Relaxed surfaces of W3Re2C4 (P63/mmc)

Miller indices refer to the conventional cell with roughly a = 2.9 Å, c = 26.8 Å. A slab's termination, or an adsorbate's site, needn't be the most stable one. Unless it was free, the lattice is the bulk crystal's, which may come from another functional.

A (0001) slab (8 C, 4 Re and 6 W atoms), relaxed in r2SCAN:
18
Lattice="2.8862 0 0 -1.4431 2.4995 0 0 0 39.5124" pbc="T T F"
Re 1.443 0.833 7.418
C 0 1.666 8.695
W 1.443 0.833 10.187
C 0 1.666 11.591
W 1.443 0.833 13.037
C 0 1.666 14.452
W 1.443 0.833 15.881
C 0 1.666 17.32
Re 1.443 0.833 18.689
Re 0 1.666 20.823
C 1.443 0.833 22.192
W 0 1.666 23.632
C 1.443 0.833 25.06
W 0 1.666 26.475
C 1.443 0.833 27.922
W 0 1.666 29.325
C 1.443 0.833 30.818
Re 0 1.666 32.094

A (0001) slab with H added as an adsorbate (24 C, 1 H, 12 Re and 18 W atoms), relaxed in r2SCAN with the first 45 atoms held:
55
Lattice="0 4.9991 0 -4.3293 2.4995 0 0 0 39.5124" pbc="T T F"
Re -1.443 0.833 6.168
Re -2.886 3.333 6.168
Re 0 3.333 6.168
C -2.886 1.666 7.445
C 0 1.666 7.445
C -1.443 4.166 7.445
W -1.443 0.833 8.937
W -2.886 3.333 8.937
W 0 3.333 8.937
C -2.886 1.666 10.341
C 0 1.666 10.341
C -1.443 4.166 10.341
W -1.443 0.833 11.787
W -2.886 3.333 11.787
W 0 3.333 11.787
C -2.886 1.666 13.202
C 0 1.666 13.202
C -1.443 4.166 13.202
W -1.443 0.833 14.631
W -2.886 3.333 14.631
W 0 3.333 14.631
C -2.886 1.666 16.07
C 0 1.666 16.07
C -1.443 4.166 16.07
Re -1.443 0.833 17.439
Re -2.886 3.333 17.439
Re 0 3.333 17.439
Re -2.886 1.666 19.573
Re 0 1.666 19.573
Re -1.443 4.166 19.573
C -1.443 0.833 20.942
C -2.886 3.333 20.942
C 0 3.333 20.942
W -2.886 1.666 22.382
W 0 1.666 22.382
W -1.443 4.166 22.382
C -1.443 0.833 23.81
C -2.886 3.333 23.81
C 0 3.333 23.81
W -2.886 1.666 25.225
W 0 1.666 25.225
W -1.443 4.166 25.225
C -1.443 0.833 26.672
C -2.886 3.333 26.672
C 0 3.333 26.672
W -2.886 1.666 28.079
W 0 1.666 28.063
W -1.443 4.166 28.079
C -1.432 0.839 29.567
C -2.897 3.339 29.567
C 0 3.32 29.567
Re -2.887 1.666 30.844
Re -1.443 4.166 30.844
Re 0 1.667 30.888
H 0 1.672 32.589

A (0001) slab with H added as an adsorbate (24 C, 1 H, 12 Re and 18 W atoms), relaxed in r2SCAN with the first 45 atoms held:
55
Lattice="0 4.9991 0 -4.3293 2.4995 0 0 0 39.5124" pbc="T T F"
Re -1.443 0.833 6.168
Re -2.886 3.333 6.168
Re 0 3.333 6.168
C -2.886 1.666 7.445
C 0 1.666 7.445
C -1.443 4.166 7.445
W -1.443 0.833 8.937
W -2.886 3.333 8.937
W 0 3.333 8.937
C -2.886 1.666 10.341
C 0 1.666 10.341
C -1.443 4.166 10.341
W -1.443 0.833 11.787
W -2.886 3.333 11.787
W 0 3.333 11.787
C -2.886 1.666 13.202
C 0 1.666 13.202
C -1.443 4.166 13.202
W -1.443 0.833 14.631
W -2.886 3.333 14.631
W 0 3.333 14.631
C -2.886 1.666 16.07
C 0 1.666 16.07
C -1.443 4.166 16.07
Re -1.443 0.833 17.439
Re -2.886 3.333 17.439
Re 0 3.333 17.439
Re -2.886 1.666 19.573
Re 0 1.666 19.573
Re -1.443 4.166 19.573
C -1.443 0.833 20.942
C -2.886 3.333 20.942
C 0 3.333 20.942
W -2.886 1.666 22.382
W 0 1.666 22.382
W -1.443 4.166 22.382
C -1.443 0.833 23.81
C -2.886 3.333 23.81
C 0 3.333 23.81
W -2.886 1.666 25.225
W 0 1.666 25.225
W -1.443 4.166 25.225
C -1.443 0.833 26.672
C -2.886 3.333 26.672
C 0 3.333 26.672
W -2.884 1.665 28.076
W 0 1.668 28.076
W -1.445 4.165 28.076
C -1.439 0.831 29.561
C -2.89 3.331 29.561
C 0 3.337 29.561
Re -2.876 1.661 30.85
Re 0 1.678 30.85
Re -1.453 4.16 30.85
H 0 0 31.926

A (0001) slab with Cl added as an adsorbate (24 C, 1 Cl, 12 Re and 18 W atoms), relaxed in r2SCAN with the first 45 atoms held:
55
Lattice="0 4.9991 0 -4.3293 2.4995 0 0 0 39.5124" pbc="T T F"
Re -1.443 0.833 6.168
Re -2.886 3.333 6.168
Re 0 3.333 6.168
C -2.886 1.666 7.445
C 0 1.666 7.445
C -1.443 4.166 7.445
W -1.443 0.833 8.937
W -2.886 3.333 8.937
W 0 3.333 8.937
C -2.886 1.666 10.341
C 0 1.666 10.341
C -1.443 4.166 10.341
W -1.443 0.833 11.787
W -2.886 3.333 11.787
W 0 3.333 11.787
C -2.886 1.666 13.202
C 0 1.666 13.202
C -1.443 4.166 13.202
W -1.443 0.833 14.631
W -2.886 3.333 14.631
W 0 3.333 14.631
C -2.886 1.666 16.07
C 0 1.666 16.07
C -1.443 4.166 16.07
Re -1.443 0.833 17.439
Re -2.886 3.333 17.439
Re 0 3.333 17.439
Re -2.886 1.666 19.573
Re 0 1.666 19.573
Re -1.443 4.166 19.573
C -1.443 0.833 20.942
C -2.886 3.333 20.942
C 0 3.333 20.942
W -2.886 1.666 22.382
W 0 1.666 22.382
W -1.443 4.166 22.382
C -1.443 0.833 23.81
C -2.886 3.333 23.81
C 0 3.333 23.81
W -2.886 1.666 25.225
W 0 1.666 25.225
W -1.443 4.166 25.225
C -1.443 0.833 26.672
C -2.886 3.333 26.672
C 0 3.333 26.672
W -2.884 1.665 28.077
W 0 1.669 28.077
W -1.445 4.165 28.077
C -1.462 0.844 29.565
C -2.867 3.344 29.565
C 0 3.311 29.565
Re -2.899 1.674 30.849
Re 0 1.651 30.849
Re -1.43 4.173 30.849
Cl 0 0 32.839

A (0001) slab with Cl added as an adsorbate (24 C, 1 Cl, 12 Re and 18 W atoms), relaxed in r2SCAN with the first 45 atoms held:
55
Lattice="0 4.9991 0 -4.3293 2.4995 0 0 0 39.5124" pbc="T T F"
Re -1.443 0.833 6.168
Re -2.886 3.333 6.168
Re 0 3.333 6.168
C -2.886 1.666 7.445
C 0 1.666 7.445
C -1.443 4.166 7.445
W -1.443 0.833 8.937
W -2.886 3.333 8.937
W 0 3.333 8.937
C -2.886 1.666 10.341
C 0 1.666 10.341
C -1.443 4.166 10.341
W -1.443 0.833 11.787
W -2.886 3.333 11.787
W 0 3.333 11.787
C -2.886 1.666 13.202
C 0 1.666 13.202
C -1.443 4.166 13.202
W -1.443 0.833 14.631
W -2.886 3.333 14.631
W 0 3.333 14.631
C -2.886 1.666 16.07
C 0 1.666 16.07
C -1.443 4.166 16.07
Re -1.443 0.833 17.439
Re -2.886 3.333 17.439
Re 0 3.333 17.439
Re -2.886 1.666 19.573
Re 0 1.666 19.573
Re -1.443 4.166 19.573
C -1.443 0.833 20.942
C -2.886 3.333 20.942
C 0 3.333 20.942
W -2.886 1.666 22.382
W 0 1.666 22.382
W -1.443 4.166 22.382
C -1.443 0.833 23.81
C -2.886 3.333 23.81
C 0 3.333 23.81
W -2.886 1.666 25.225
W 0 1.666 25.225
W -1.443 4.166 25.225
C -1.443 0.833 26.672
C -2.886 3.333 26.672
C 0 3.333 26.672
W -2.883 1.668 28.074
W 0 1.663 28.074
W -1.446 4.168 28.074
C 0 3.332 29.539
C -1.443 0.833 29.59
C -2.886 3.332 29.59
Re 0 1.715 30.852
Re -1.401 4.141 30.852
Re -2.928 6.641 30.852
Cl 0 3.333 32.846

A (0001) slab with Cl added as an adsorbate (24 C, 1 Cl, 12 Re and 18 W atoms), relaxed in r2SCAN with the first 45 atoms held:
55
Lattice="0 4.9991 0 -4.3293 2.4995 0 0 0 39.5124" pbc="T T F"
Re -1.443 0.833 6.168
Re -2.886 3.333 6.168
Re 0 3.333 6.168
C -2.886 1.666 7.445
C 0 1.666 7.445
C -1.443 4.166 7.445
W -1.443 0.833 8.937
W -2.886 3.333 8.937
W 0 3.333 8.937
C -2.886 1.666 10.341
C 0 1.666 10.341
C -1.443 4.166 10.341
W -1.443 0.833 11.787
W -2.886 3.333 11.787
W 0 3.333 11.787
C -2.886 1.666 13.202
C 0 1.666 13.202
C -1.443 4.166 13.202
W -1.443 0.833 14.631
W -2.886 3.333 14.631
W 0 3.333 14.631
C -2.886 1.666 16.07
C 0 1.666 16.07
C -1.443 4.166 16.07
Re -1.443 0.833 17.439
Re -2.886 3.333 17.439
Re 0 3.333 17.439
Re -2.886 1.666 19.573
Re 0 1.666 19.573
Re -1.443 4.166 19.573
C -1.443 0.833 20.942
C -2.886 3.333 20.942
C 0 3.333 20.942
W -2.886 1.666 22.382
W 0 1.666 22.382
W -1.443 4.166 22.382
C -1.443 0.833 23.81
C -2.886 3.333 23.81
C 0 3.333 23.81
W -2.886 1.666 25.225
W 0 1.666 25.225
W -1.443 4.166 25.225
C -1.443 0.833 26.672
C -2.886 3.333 26.672
C 0 3.333 26.672
W -2.886 1.666 28.078
W 0 1.666 28.07
W -1.443 4.166 28.078
C -1.422 0.846 29.568
C -2.908 3.345 29.568
C 0 3.308 29.568
Re -2.886 1.666 30.83
Re -1.443 4.166 30.83
Re 0 1.666 30.9
Cl 0 1.666 33.259

A (0001) slab (24 C, 12 Re and 18 W atoms), relaxed in HSE06+D4 with the first 45 atoms held:
54
Lattice="0 4.9991 0 -4.3293 2.4995 0 0 0 39.5124" pbc="T T F"
Re -1.443 0.833 6.168
Re -2.886 3.333 6.168
Re 0 3.333 6.168
C -2.886 1.666 7.445
C 0 1.666 7.445
C -1.443 4.166 7.445
W -1.443 0.833 8.937
W -2.886 3.333 8.937
W 0 3.333 8.937
C -2.886 1.666 10.341
C 0 1.666 10.341
C -1.443 4.166 10.341
W -1.443 0.833 11.787
W -2.886 3.333 11.787
W 0 3.333 11.787
C -2.886 1.666 13.202
C 0 1.666 13.202
C -1.443 4.166 13.202
W -1.443 0.833 14.631
W -2.886 3.333 14.631
W 0 3.333 14.631
C -2.886 1.666 16.07
C 0 1.666 16.07
C -1.443 4.166 16.07
Re -1.443 0.833 17.439
Re -2.886 3.333 17.439
Re 0 3.333 17.439
Re -2.886 1.666 19.573
Re 0 1.666 19.573
Re -1.443 4.166 19.573
C -1.443 0.833 20.942
C -2.886 3.333 20.942
C 0 3.333 20.942
W -2.886 1.666 22.382
W 0 1.666 22.382
W -1.443 4.166 22.382
C -1.443 0.833 23.81
C -2.886 3.333 23.81
C 0 3.333 23.81
W -2.886 1.666 25.225
W 0 1.666 25.225
W -1.443 4.166 25.225
C -1.443 0.833 26.672
C -2.886 3.333 26.672
C 0 3.333 26.672
W -2.886 1.666 28.054
W 0 1.666 28.054
W -1.443 4.166 28.054
C -1.443 0.833 29.53
C -2.886 3.333 29.53
C 0 3.333 29.53
Re -2.886 1.666 30.79
Re 0 1.666 30.79
Re -1.443 4.166 30.79

A (0001) slab with H added as an adsorbate (24 C, 1 H, 12 Re and 18 W atoms), relaxed in HSE06+D4 with the first 45 atoms held:
55
Lattice="0 4.9991 0 -4.3293 2.4995 0 0 0 39.5124" pbc="T T F"
Re -1.443 0.833 6.168
Re -2.886 3.333 6.168
Re 0 3.333 6.168
C -2.886 1.666 7.445
C 0 1.666 7.445
C -1.443 4.166 7.445
W -1.443 0.833 8.937
W -2.886 3.333 8.937
W 0 3.333 8.937
C -2.886 1.666 10.341
C 0 1.666 10.341
C -1.443 4.166 10.341
W -1.443 0.833 11.787
W -2.886 3.333 11.787
W 0 3.333 11.787
C -2.886 1.666 13.202
C 0 1.666 13.202
C -1.443 4.166 13.202
W -1.443 0.833 14.631
W -2.886 3.333 14.631
W 0 3.333 14.631
C -2.886 1.666 16.07
C 0 1.666 16.07
C -1.443 4.166 16.07
Re -1.443 0.833 17.439
Re -2.886 3.333 17.439
Re 0 3.333 17.439
Re -2.886 1.666 19.573
Re 0 1.666 19.573
Re -1.443 4.166 19.573
C -1.443 0.833 20.942
C -2.886 3.333 20.942
C 0 3.333 20.942
W -2.886 1.666 22.382
W 0 1.666 22.382
W -1.443 4.166 22.382
C -1.443 0.833 23.81
C -2.886 3.333 23.81
C 0 3.333 23.81
W -2.886 1.666 25.225
W 0 1.666 25.225
W -1.443 4.166 25.225
C -1.443 0.833 26.672
C -2.886 3.333 26.672
C 0 3.333 26.672
W 0 1.666 28.04
W -2.886 1.666 28.056
W -1.443 4.166 28.056
C -1.435 0.838 29.531
C -2.894 3.337 29.531
C 0 3.323 29.531
Re -2.886 1.666 30.796
Re 0 1.666 30.831
Re -1.443 4.166 30.796
H 0 1.666 32.534

A (0001) slab with H added as an adsorbate (24 C, 1 H, 12 Re and 18 W atoms), relaxed in HSE06+D4 with the first 45 atoms held:
55
Lattice="0 4.9991 0 -4.3293 2.4995 0 0 0 39.5124" pbc="T T F"
Re -1.443 0.833 6.168
Re -2.886 3.333 6.168
Re 0 3.333 6.168
C -2.886 1.666 7.445
C 0 1.666 7.445
C -1.443 4.166 7.445
W -1.443 0.833 8.937
W -2.886 3.333 8.937
W 0 3.333 8.937
C -2.886 1.666 10.341
C 0 1.666 10.341
C -1.443 4.166 10.341
W -1.443 0.833 11.787
W -2.886 3.333 11.787
W 0 3.333 11.787
C -2.886 1.666 13.202
C 0 1.666 13.202
C -1.443 4.166 13.202
W -1.443 0.833 14.631
W -2.886 3.333 14.631
W 0 3.333 14.631
C -2.886 1.666 16.07
C 0 1.666 16.07
C -1.443 4.166 16.07
Re -1.443 0.833 17.439
Re -2.886 3.333 17.439
Re 0 3.333 17.439
Re -2.886 1.666 19.573
Re 0 1.666 19.573
Re -1.443 4.166 19.573
C -1.443 0.833 20.942
C -2.886 3.333 20.942
C 0 3.333 20.942
W -2.886 1.666 22.382
W 0 1.666 22.382
W -1.443 4.166 22.382
C -1.443 0.833 23.81
C -2.886 3.333 23.81
C 0 3.333 23.81
W -2.886 1.666 25.225
W 0 1.666 25.225
W -1.443 4.166 25.225
C -1.443 0.833 26.672
C -2.886 3.333 26.672
C 0 3.333 26.672
W -2.884 1.665 28.053
W 0 1.669 28.053
W -1.445 4.165 28.053
C -1.448 0.836 29.526
C -2.881 3.336 29.526
C 0 3.327 29.526
Re -2.899 1.674 30.795
Re 0 1.652 30.795
Re -1.431 4.173 30.795
H 0 0 31.969

A (0001) slab with Cl added as an adsorbate (24 C, 1 Cl, 12 Re and 18 W atoms), relaxed in HSE06+D4 with the first 45 atoms held:
55
Lattice="0 4.9991 0 -4.3293 2.4995 0 0 0 39.5124" pbc="T T F"
Re -1.443 0.833 6.168
Re -2.886 3.333 6.168
Re 0 3.333 6.168
C -2.886 1.666 7.445
C 0 1.666 7.445
C -1.443 4.166 7.445
W -1.443 0.833 8.937
W -2.886 3.333 8.937
W 0 3.333 8.937
C -2.886 1.666 10.341
C 0 1.666 10.341
C -1.443 4.166 10.341
W -1.443 0.833 11.787
W -2.886 3.333 11.787
W 0 3.333 11.787
C -2.886 1.666 13.202
C 0 1.666 13.202
C -1.443 4.166 13.202
W -1.443 0.833 14.631
W -2.886 3.333 14.631
W 0 3.333 14.631
C -2.886 1.666 16.07
C 0 1.666 16.07
C -1.443 4.166 16.07
Re -1.443 0.833 17.439
Re -2.886 3.333 17.439
Re 0 3.333 17.439
Re -2.886 1.666 19.573
Re 0 1.666 19.573
Re -1.443 4.166 19.573
C -1.443 0.833 20.942
C -2.886 3.333 20.942
C 0 3.333 20.942
W -2.886 1.666 22.382
W 0 1.666 22.382
W -1.443 4.166 22.382
C -1.443 0.833 23.81
C -2.886 3.333 23.81
C 0 3.333 23.81
W -2.886 1.666 25.225
W 0 1.666 25.225
W -1.443 4.166 25.225
C -1.443 0.833 26.672
C -2.886 3.333 26.672
C 0 3.333 26.672
W -2.883 1.665 28.053
W 0 1.67 28.053
W -1.446 4.164 28.053
C -1.464 0.845 29.528
C -2.865 3.345 29.528
C 0 3.308 29.528
Re 0 1.643 30.795
Re -2.907 1.678 30.795
Re -1.423 4.178 30.795
Cl 0 0 32.753

A (0001) slab with Cl added as an adsorbate (24 C, 1 Cl, 12 Re and 18 W atoms), relaxed in HSE06+D4 with the first 45 atoms held:
55
Lattice="0 4.9991 0 -4.3293 2.4995 0 0 0 39.5124" pbc="T T F"
Re -1.443 0.833 6.168
Re -2.886 3.333 6.168
Re 0 3.333 6.168
C -2.886 1.666 7.445
C 0 1.666 7.445
C -1.443 4.166 7.445
W -1.443 0.833 8.937
W -2.886 3.333 8.937
W 0 3.333 8.937
C -2.886 1.666 10.341
C 0 1.666 10.341
C -1.443 4.166 10.341
W -1.443 0.833 11.787
W -2.886 3.333 11.787
W 0 3.333 11.787
C -2.886 1.666 13.202
C 0 1.666 13.202
C -1.443 4.166 13.202
W -1.443 0.833 14.631
W -2.886 3.333 14.631
W 0 3.333 14.631
C -2.886 1.666 16.07
C 0 1.666 16.07
C -1.443 4.166 16.07
Re -1.443 0.833 17.439
Re -2.886 3.333 17.439
Re 0 3.333 17.439
Re -2.886 1.666 19.573
Re 0 1.666 19.573
Re -1.443 4.166 19.573
C -1.443 0.833 20.942
C -2.886 3.333 20.942
C 0 3.333 20.942
W -2.886 1.666 22.382
W 0 1.666 22.382
W -1.443 4.166 22.382
C -1.443 0.833 23.81
C -2.886 3.333 23.81
C 0 3.333 23.81
W -2.886 1.666 25.225
W 0 1.666 25.225
W -1.443 4.166 25.225
C -1.443 0.833 26.672
C -2.886 3.333 26.672
C 0 3.333 26.672
W -2.883 1.668 28.051
W 0 1.663 28.051
W -1.446 4.168 28.051
C 0 3.332 29.502
C -1.443 0.833 29.552
C -2.886 3.332 29.552
Re 0 1.719 30.799
Re -1.397 4.139 30.799
Re -2.932 6.639 30.799
Cl 0 3.333 32.743
